Orthorhombic Fr2Li2ZnHgSe4 from first principles

This crystal was derived from FrLiHgSe2 (I-4m2; itself a constructed crystal) by replacing 50% of the Hg by Zn in an ordered pattern.

Method
VASP relaxed the cell in PBEsol, with PBE PAW potentials (Li_sv, Zn, Se, Hg, Fr_sv), a 520 eV cutoff, Gaussian smearing of 0.02 eV. That geometry also served for the hybrid HSE06 (VASP). A copy was also relaxed with the machine-learned potential PET-MAD-S 1.6.

Computing times, on virtual CPUs of a shared AMD EPYC server
Method | k-points | One run
PBEsol (VASP) | 4×4×4 | 3.9 min on 1 CPU
r2SCAN (VASP) | 4×4×4 | 2.7 min on 12 CPUs
TASK (VASP) | 4×4×4 | 8 min on 2 CPUs
DD-r2SCANH (VASP) | 3×2×3 | 3.8 min on 12 CPUs
HSE06 (VASP) | 3×3×3 | 4.2 min on 16 CPUs
PET-MAD-S 1.6 | n/a | under 1 s on 1 CPU
One run is the wall time to compute the 10-atom cell from scratch, at fixed geometry with those k-points, plus any analysis of its bands, orbitals and charges, which differs between methods. One run of DD-r2SCANH (VASP) leaves out the run for its permittivity. Semilocal runs correct the energies, forces and stresses of HSE06 (VASP) for a coarse k-mesh, and a single run's time leaves them out.

Spin-orbit coupling is left out of the properties listed below, though the crystal holds Hg. The HSE06 k-mesh is coarse, which can put its gap about 0.05 eV off.

Structure
The crystal is orthorhombic (C222). Its primitive cell in POSCAR format:
Fr2Li2ZnHgSe4
1.0
4.2814 4.2814 0
4.2769 -4.2769 0
-2.1407 -2.1407 -7.3462
Li Se Zn Hg Fr
2 4 1 1 2
Direct
0 0.25 0.5
0.5 0.75 0.5
0.6352 0.0156 0.2997
0.1645 0.4844 0.2997
0.8355 0.4844 0.7003
0.3648 0.0156 0.7003
0.5 0.25 0.5
0 0.75 0.5
0 0.9924 0
0.5 0.5076 0

Properties
Property | PBEsol | HSE06 | PET-MAD-S 1.6
Band gap (eV) | 1.10 | 2.10 | n/a
Formation energy (eV/atom) | −0.980 | n/a | −1.130
Volume per atom (Å³) | 26.90 | n/a | 28.81
Bulk modulus (GPa) | 27 | n/a | 25

In PBEsol the gap is direct in this ordered cell; the valence edge is mainly Se p; the conduction edge is mainly Hg s, Se p and Se s.

Stability
At 0 K, PBEsol finds no imaginary vibration at the zone centre. Its PBEsol energy of mixing from FrLiHgSe2 and FrLiZnSe2 in the I-4m2 structure is −6 meV/atom.